Relaxed structures from a DFT study of hexafluorobutadiene adsorbed on bare NiSi(010), in the setting Pnma, whose b is the shortest axis

They can include metastable forms and reference structures, such as a clean host or a free molecule. Learned potentials proposed many of the starting structures, and made any amorphous part.

A slab (C4F6Ni40Si40), relaxed in r2SCAN+rVV10 with the first 32 atoms held:
90
Lattice="10.1792 0 0 0 11.0949 0 0 0 28" pbc="T T F"
Si 4.181 0.468 5
Si 9.271 0.468 5
Si 1.636 2.305 5
Si 6.726 2.305 5
Ni 5.048 3.819 5
Ni 10.138 3.819 5
Ni 2.503 4.502 5
Ni 7.593 4.502 5
Si 4.181 6.016 5
Si 9.271 6.016 5
Si 1.636 7.853 5
Si 6.726 7.853 5
Ni 5.048 9.367 5
Ni 10.138 9.367 5
Ni 2.503 10.049 5
Ni 7.593 10.049 5
Ni 2.586 1.046 6.674
Ni 7.676 1.046 6.674
Ni 0.041 1.728 6.674
Ni 5.131 1.728 6.674
Si 3.453 3.242 6.674
Si 8.543 3.242 6.674
Si 0.908 5.079 6.674
Si 5.998 5.079 6.674
Ni 2.586 6.593 6.674
Ni 7.676 6.593 6.674
Ni 0.041 7.276 6.674
Ni 5.131 7.276 6.674
Si 3.453 8.79 6.674
Si 8.543 8.79 6.674
Si 0.908 10.627 6.674
Si 5.998 10.627 6.674
Ni 5.044 3.775 8.328
Ni 10.13 3.77 8.342
Ni 2.488 4.462 8.341
Si 4.189 5.939 8.269
Si 9.263 5.943 8.282
Si 1.613 7.931 8.273
Si 6.726 7.932 8.272
Ni 7.586 10.096 8.337
Si 4.17 0.5 8.366
Si 9.284 0.496 8.355
Si 1.648 2.26 8.389
Si 6.734 2.273 8.357
Ni 7.573 4.45 8.387
Ni 5.032 9.406 8.352
Ni 10.112 9.417 8.385
Ni 2.489 10.098 8.365
Ni 2.582 6.602 9.807
Ni 7.652 6.599 9.848
Si 0.875 5.132 9.95
Ni 0.017 7.26 9.867
Ni 5.137 7.255 9.852
Ni 5.157 1.707 10.046
Si 5.943 5.104 9.99
Si 3.444 8.738 9.953
Si 8.492 8.778 10.003
Ni 7.717 1.054 10.058
Ni 0.046 1.698 10.074
Si 8.563 3.206 10.094
Si 3.53 3.279 10.063
Si 6.019 10.624 10.081
Si 0.931 10.651 10.107
Ni 2.606 1.091 10.178
Si 1.641 2.604 11.55
Ni 7.54 4.598 11.473
Ni 2.477 4.702 11.474
Ni 4.998 9.2 11.501
Ni 10.141 9.208 11.46
Ni 4.986 3.98 11.627
Ni 10.083 3.977 11.557
Si 9.251 6.107 11.593
Si 4.195 6.182 11.637
Si 1.713 7.742 11.595
Si 6.778 7.798 11.571
Ni 2.487 9.906 11.551
Si 4.222 0.283 11.694
Si 6.707 2.448 11.657
Ni 7.504 9.978 11.689
Si 9.269 0.223 11.766
F 9.753 1.014 13.084
C 7.147 0.002 13.266
C 4.927 1.16 13.307
C 6.457 1.332 13.269
F 4.369 2.458 13.424
F 4.542 0.529 14.446
F 6.806 2.111 14.381
C 7.461 10.529 14.433
F 8.133 9.392 14.535
F 7.201 10.971 15.641

A slab (C4F6Ni40Si40), relaxed in r2SCAN+rVV10 with the first 32 atoms held:
90
Lattice="10.1792 0 0 0 11.0949 0 0 0 28" pbc="T T F"
Si 4.181 0.468 5
Si 9.271 0.468 5
Si 1.636 2.305 5
Si 6.726 2.305 5
Ni 5.048 3.819 5
Ni 10.138 3.819 5
Ni 2.503 4.502 5
Ni 7.593 4.502 5
Si 4.181 6.016 5
Si 9.271 6.016 5
Si 1.636 7.853 5
Si 6.726 7.853 5
Ni 5.048 9.367 5
Ni 10.138 9.367 5
Ni 2.503 10.049 5
Ni 7.593 10.049 5
Ni 2.586 1.046 6.674
Ni 7.676 1.046 6.674
Ni 0.041 1.728 6.674
Ni 5.131 1.728 6.674
Si 3.453 3.242 6.674
Si 8.543 3.242 6.674
Si 0.908 5.079 6.674
Si 5.998 5.079 6.674
Ni 2.586 6.593 6.674
Ni 7.676 6.593 6.674
Ni 0.041 7.276 6.674
Ni 5.131 7.276 6.674
Si 3.453 8.79 6.674
Si 8.543 8.79 6.674
Si 0.908 10.627 6.674
Si 5.998 10.627 6.674
Si 4.19 0.494 8.348
Ni 7.587 4.483 8.319
Si 4.171 5.912 8.254
Si 9.293 5.982 8.298
Si 1.609 7.929 8.265
Si 6.738 7.931 8.281
Ni 2.493 10.095 8.333
Si 9.255 0.523 8.382
Si 1.627 2.258 8.375
Si 6.723 2.286 8.361
Ni 5.028 3.764 8.364
Ni 10.13 3.786 8.361
Ni 2.479 4.437 8.387
Ni 5.025 9.409 8.372
Ni 10.116 9.416 8.382
Ni 7.589 10.089 8.356
Ni 2.576 6.602 9.809
Ni 7.701 6.605 9.831
Ni 5.105 7.248 9.782
Si 0.88 5.13 9.979
Si 5.989 5.137 9.952
Ni 0.069 7.304 9.958
Si 3.388 8.767 9.979
Si 8.541 8.755 10.032
Ni 2.628 1.043 10.073
Ni 7.62 1.11 10.116
Ni 0.03 1.698 10.138
Ni 5.12 1.674 10.088
Si 3.449 3.2 10.128
Si 8.563 3.31 10.064
Si 0.941 10.635 10.059
Si 6.062 10.559 10.087
Ni 2.446 4.613 11.508
Ni 7.56 4.741 11.541
Ni 5.016 9.085 11.464
Si 9.141 0.32 11.572
Si 6.705 2.631 11.577
Ni 10.093 3.942 11.561
Ni 4.976 4.026 11.556
Si 4.165 6.198 11.608
Si 6.732 7.59 11.632
Si 1.793 7.704 11.649
Ni 0.045 9.283 11.642
Ni 7.511 9.8 11.633
Si 4.316 0.148 11.678
Si 1.558 2.404 11.72
Si 9.377 6.093 11.7
Ni 2.449 9.974 11.706
F 4.814 0.733 13.091
C 1.983 1.239 13.184
C 0.406 10.263 13.376
C 9.39 0.13 13.465
C 1.705 11.002 13.548
F 8.286 10.517 13.929
F 2.791 1.846 14.058
F 9.55 1.151 14.347
F 0.339 9.271 14.32
F 2.37 10.59 14.642

A slab (C4F6Ni40Si40), relaxed in rev-vdW-DF2 with the first 32 atoms held:
90
Lattice="10.2708 0 0 0 11.1947 0 0 0 28.252" pbc="T T F"
Si 4.219 0.472 5.045
Si 9.354 0.472 5.045
Si 1.651 2.326 5.045
Si 6.787 2.326 5.045
Ni 5.093 3.853 5.045
Ni 10.229 3.853 5.045
Ni 2.526 4.543 5.045
Ni 7.661 4.543 5.045
Si 4.219 6.07 5.045
Si 9.354 6.07 5.045
Si 1.651 7.924 5.045
Si 6.787 7.924 5.045
Ni 5.093 9.451 5.045
Ni 10.229 9.451 5.045
Ni 2.526 10.139 5.045
Ni 7.661 10.139 5.045
Ni 2.609 1.055 6.734
Ni 7.745 1.055 6.734
Ni 0.041 1.744 6.734
Ni 5.177 1.744 6.734
Si 3.484 3.271 6.734
Si 8.62 3.271 6.734
Si 0.916 5.125 6.734
Si 6.052 5.125 6.734
Ni 2.609 6.652 6.734
Ni 7.745 6.652 6.734
Ni 0.041 7.341 6.734
Ni 5.177 7.341 6.734
Si 3.484 8.869 6.734
Si 8.62 8.869 6.734
Si 0.916 10.723 6.734
Si 6.052 10.723 6.734
Si 4.205 5.894 8.266
Si 9.338 5.899 8.26
Si 1.632 8.103 8.261
Si 6.773 8.09 8.263
Ni 10.204 3.754 8.443
Ni 2.488 4.423 8.448
Ni 7.623 4.433 8.425
Ni 5.058 9.559 8.432
Ni 10.191 9.575 8.45
Ni 7.645 10.24 8.436
Si 4.19 0.577 8.486
Si 9.33 0.593 8.504
Si 1.62 2.221 8.485
Si 6.765 2.215 8.505
Ni 5.069 3.751 8.451
Ni 2.498 10.242 8.458
Ni 2.598 6.68 9.687
Ni 7.733 6.673 9.703
Ni 0.03 7.315 9.693
Ni 5.17 7.312 9.704
Si 0.892 5.207 9.981
Si 6.03 5.195 9.988
Si 3.463 8.778 9.983
Si 8.594 8.789 9.979
Si 6.137 10.651 10.249
Ni 2.567 1.094 10.293
Ni 0.026 1.705 10.334
Ni 5.137 1.697 10.306
Si 3.477 3.325 10.291
Si 8.681 3.349 10.255
Si 0.903 10.678 10.291
Ni 7.724 1.119 10.357
Ni 2.47 5.008 11.595
Ni 7.641 4.974 11.593
Ni 5.083 9.02 11.578
Ni 10.174 9.01 11.593
Si 4.167 11.193 11.64
Si 6.741 2.765 11.715
Ni 5.022 4.202 11.686
Ni 10.17 4.245 11.699
Si 4.315 6.443 11.683
Si 9.45 6.48 11.703
Si 1.731 7.528 11.681
Si 6.89 7.519 11.703
Ni 2.444 9.77 11.672
Ni 7.607 9.752 11.704
Si 9.29 0.096 11.821
Si 1.603 2.729 11.83
C 9.599 0.716 13.674
C 2.155 2.248 13.686
F 3.541 2.361 13.734
F 9.512 2.099 13.778
C 1.821 0.882 14.242
C 0.63 0.254 14.257
F 8.569 0.209 14.448
F 1.675 3.231 14.539
F 2.868 0.225 14.781
F 0.567 10.209 14.772

A slab (C4F6Ni40Si40), relaxed in vdW-DF2 with the first 32 atoms held:
90
Lattice="10.5823 0 0 0 11.5342 0 0 0 29.1088" pbc="T T F"
Si 4.347 0.486 5.198
Si 9.638 0.486 5.198
Si 1.701 2.396 5.198
Si 6.992 2.396 5.198
Ni 5.248 3.97 5.198
Ni 10.54 3.97 5.198
Ni 2.602 4.68 5.198
Ni 7.894 4.68 5.198
Si 4.347 6.254 5.198
Si 9.638 6.254 5.198
Si 1.701 8.164 5.198
Si 6.992 8.164 5.198
Ni 5.248 9.738 5.198
Ni 10.54 9.738 5.198
Ni 2.602 10.447 5.198
Ni 7.894 10.447 5.198
Ni 2.688 1.087 6.938
Ni 7.98 1.087 6.938
Ni 0.043 1.796 6.938
Ni 5.334 1.796 6.938
Si 3.59 3.37 6.938
Si 8.881 3.37 6.938
Si 0.944 5.28 6.938
Si 6.236 5.28 6.938
Ni 2.688 6.854 6.938
Ni 7.98 6.854 6.938
Ni 0.043 7.564 6.938
Ni 5.334 7.564 6.938
Si 3.59 9.138 6.938
Si 8.881 9.138 6.938
Si 0.944 11.048 6.938
Si 6.236 11.048 6.938
Si 4.311 6.196 8.62
Si 9.605 6.201 8.609
Si 1.665 8.222 8.617
Si 6.957 8.211 8.607
Si 4.308 0.487 8.65
Si 9.615 0.515 8.689
Si 1.661 2.386 8.67
Si 6.979 2.386 8.681
Ni 5.257 3.969 8.653
Ni 10.543 3.97 8.663
Ni 2.603 4.618 8.7
Ni 7.893 4.629 8.654
Ni 5.248 9.783 8.656
Ni 10.541 9.805 8.699
Ni 2.607 10.444 8.665
Ni 7.907 10.451 8.652
Si 6.241 5.327 10.343
Si 0.92 5.364 10.338
Ni 2.653 6.908 10.295
Ni 7.94 6.883 10.272
Ni -0.001 7.526 10.288
Ni 5.308 7.508 10.296
Si 3.607 9.064 10.347
Si 8.851 9.054 10.325
Ni 2.667 1.141 10.447
Ni 5.319 1.738 10.406
Si 3.617 3.305 10.445
Si 8.92 3.339 10.415
Si 0.961 11.118 10.445
Si 6.302 11.081 10.391
Ni 7.973 1.157 10.513
Ni 0.036 1.745 10.524
Ni 2.567 4.759 11.802
Ni 10.477 9.689 11.815
Ni 5.225 4.058 11.916
Ni 10.492 4.106 11.914
Ni 7.868 4.722 11.879
Ni 5.268 9.673 11.855
Ni 7.849 10.311 11.906
Ni 2.578 10.353 11.888
Si 4.347 0.244 11.958
Si 4.337 6.204 12.03
Si 1.661 8.228 12.016
Si 9.567 0.304 12.124
Si 1.679 2.622 12.12
Si 6.95 2.581 12.079
Si 9.598 6.247 12.069
Si 7.005 8.153 12.083
C 9.776 0.91 14.014
C 2.143 2.155 14.029
F 3.561 2.162 14.116
F 9.768 2.326 14.136
C 0.426 0.367 14.694
F 8.646 0.47 14.726
C 1.673 0.866 14.671
F 1.737 3.248 14.83
F 2.655 0.136 15.285
F 0.224 10.688 15.286

A slab (C4F6Ni40Si40), relaxed in rev-vdW-DF2 with the first 32 atoms held:
90
Lattice="10.2708 0 0 0 11.1947 0 0 0 28.252" pbc="T T F"
Si 4.219 0.472 5.045
Si 9.354 0.472 5.045
Si 1.651 2.326 5.045
Si 6.787 2.326 5.045
Ni 5.093 3.853 5.045
Ni 10.229 3.853 5.045
Ni 2.526 4.543 5.045
Ni 7.661 4.543 5.045
Si 4.219 6.07 5.045
Si 9.354 6.07 5.045
Si 1.651 7.924 5.045
Si 6.787 7.924 5.045
Ni 5.093 9.451 5.045
Ni 10.229 9.451 5.045
Ni 2.526 10.139 5.045
Ni 7.661 10.139 5.045
Ni 2.609 1.055 6.734
Ni 7.745 1.055 6.734
Ni 0.041 1.744 6.734
Ni 5.177 1.744 6.734
Si 3.484 3.271 6.734
Si 8.62 3.271 6.734
Si 0.916 5.125 6.734
Si 6.052 5.125 6.734
Ni 2.609 6.652 6.734
Ni 7.745 6.652 6.734
Ni 0.041 7.341 6.734
Ni 5.177 7.341 6.734
Si 3.484 8.869 6.734
Si 8.62 8.869 6.734
Si 0.916 10.723 6.734
Si 6.052 10.723 6.734
Si 4.195 0.502 8.432
Si 9.352 0.495 8.42
Si 6.781 2.299 8.425
Ni 5.085 3.818 8.398
Ni 10.218 3.814 8.408
Ni 2.507 4.508 8.41
Si 4.21 6.011 8.354
Si 9.334 6.015 8.368
Si 1.61 7.982 8.36
Si 6.773 7.985 8.357
Ni 5.075 9.488 8.424
Ni 2.509 10.179 8.43
Ni 7.649 10.176 8.406
Si 1.651 2.287 8.452
Ni 7.641 4.494 8.457
Ni 10.199 9.496 8.456
Ni 2.595 6.665 9.926
Si 0.89 5.167 10.039
Ni 7.717 6.657 9.964
Ni 0.007 7.32 9.993
Ni 5.174 7.319 9.967
Si 3.478 8.822 10.04
Ni 7.785 1.068 10.133
Ni 0.047 1.71 10.14
Ni 5.197 1.722 10.12
Si 3.554 3.302 10.133
Si 6.009 5.146 10.07
Si 8.57 8.863 10.096
Ni 2.628 1.103 10.24
Si 8.648 3.234 10.164
Si 0.949 10.75 10.168
Si 6.079 10.727 10.151
Ni 10.179 3.985 11.649
Ni 7.598 4.594 11.577
Ni 2.497 4.7 11.574
Ni 5.04 9.324 11.591
Ni 10.225 9.335 11.554
Ni 2.508 10.018 11.643
Si 1.65 2.584 11.67
Ni 5.035 3.996 11.701
Si 9.316 6.11 11.705
Si 4.219 6.189 11.742
Si 1.7 7.856 11.701
Si 6.815 7.898 11.674
Si 4.246 0.308 11.781
Si 9.34 0.254 11.841
Si 6.748 2.432 11.758
Ni 7.562 10.086 11.787
F 9.79 1.052 13.189
C 4.941 1.158 13.421
C 6.477 1.316 13.385
C 7.158 11.175 13.382
F 4.379 2.458 13.559
F 4.535 0.493 14.548
F 6.847 2.112 14.492
C 7.467 10.59 14.549
F 8.134 9.435 14.643
F 7.212 11.03 15.772

A slab (C4F6Ni40Si40), relaxed in vdW-DF2 with the first 32 atoms held:
90
Lattice="10.5823 0 0 0 11.5342 0 0 0 29.1088" pbc="T T F"
Si 4.347 0.486 5.198
Si 9.638 0.486 5.198
Si 1.701 2.396 5.198
Si 6.992 2.396 5.198
Ni 5.248 3.97 5.198
Ni 10.54 3.97 5.198
Ni 2.602 4.68 5.198
Ni 7.894 4.68 5.198
Si 4.347 6.254 5.198
Si 9.638 6.254 5.198
Si 1.701 8.164 5.198
Si 6.992 8.164 5.198
Ni 5.248 9.738 5.198
Ni 10.54 9.738 5.198
Ni 2.602 10.447 5.198
Ni 7.894 10.447 5.198
Ni 2.688 1.087 6.938
Ni 7.98 1.087 6.938
Ni 0.043 1.796 6.938
Ni 5.334 1.796 6.938
Si 3.59 3.37 6.938
Si 8.881 3.37 6.938
Si 0.944 5.28 6.938
Si 6.236 5.28 6.938
Ni 2.688 6.854 6.938
Ni 7.98 6.854 6.938
Ni 0.043 7.564 6.938
Ni 5.334 7.564 6.938
Si 3.59 9.138 6.938
Si 8.881 9.138 6.938
Si 0.944 11.048 6.938
Si 6.236 11.048 6.938
Si 4.317 0.476 8.643
Si 9.619 0.468 8.632
Si 6.976 2.41 8.641
Ni 5.256 3.979 8.642
Ni 10.55 3.981 8.646
Si 4.319 6.211 8.62
Si 9.599 6.218 8.639
Si 1.637 8.204 8.622
Si 6.964 8.206 8.626
Si 1.694 2.399 8.669
Ni 2.603 4.641 8.659
Ni 7.897 4.623 8.715
Ni 5.252 9.781 8.679
Ni 10.528 9.792 8.708
Ni 2.609 10.441 8.665
Ni 7.899 10.436 8.653
Si 0.926 5.351 10.344
Ni 2.641 6.895 10.282
Ni 7.932 6.882 10.34
Ni 5.302 7.514 10.323
Si 3.581 9.059 10.338
Ni 8.011 1.131 10.378
Ni 0.045 1.737 10.361
Ni 5.345 1.747 10.362
Si 3.663 3.343 10.39
Si 8.929 3.285 10.429
Si 6.211 5.329 10.371
Ni 10.553 7.517 10.367
Si 8.82 9.111 10.421
Si 1 11.123 10.419
Si 6.288 11.107 10.412
Ni 2.7 1.161 10.496
Ni 2.588 4.737 11.832
Ni 5.196 9.707 11.821
Ni 10.537 9.717 11.808
Ni 10.521 4.044 11.903
Ni 5.206 4.068 11.947
Ni 7.829 4.623 11.861
Ni 2.595 10.367 11.904
Si 1.698 2.616 12.009
Si 9.56 6.14 12.043
Si 1.691 8.232 12.023
Si 6.957 8.258 11.998
Si 4.351 0.335 12.084
Si 9.621 0.284 12.117
Si 6.921 2.462 12.071
Si 4.308 6.233 12.07
Ni 7.789 10.447 12.116
F 10.025 1.107 13.481
C 5.064 1.167 13.742
C 6.607 1.336 13.709
C 7.307 0.005 13.752
F 4.477 2.478 13.906
F 6.973 2.182 14.827
F 4.648 0.466 14.872
C 7.614 10.97 14.92
F 8.292 9.793 15.026
F 7.356 11.415 16.162
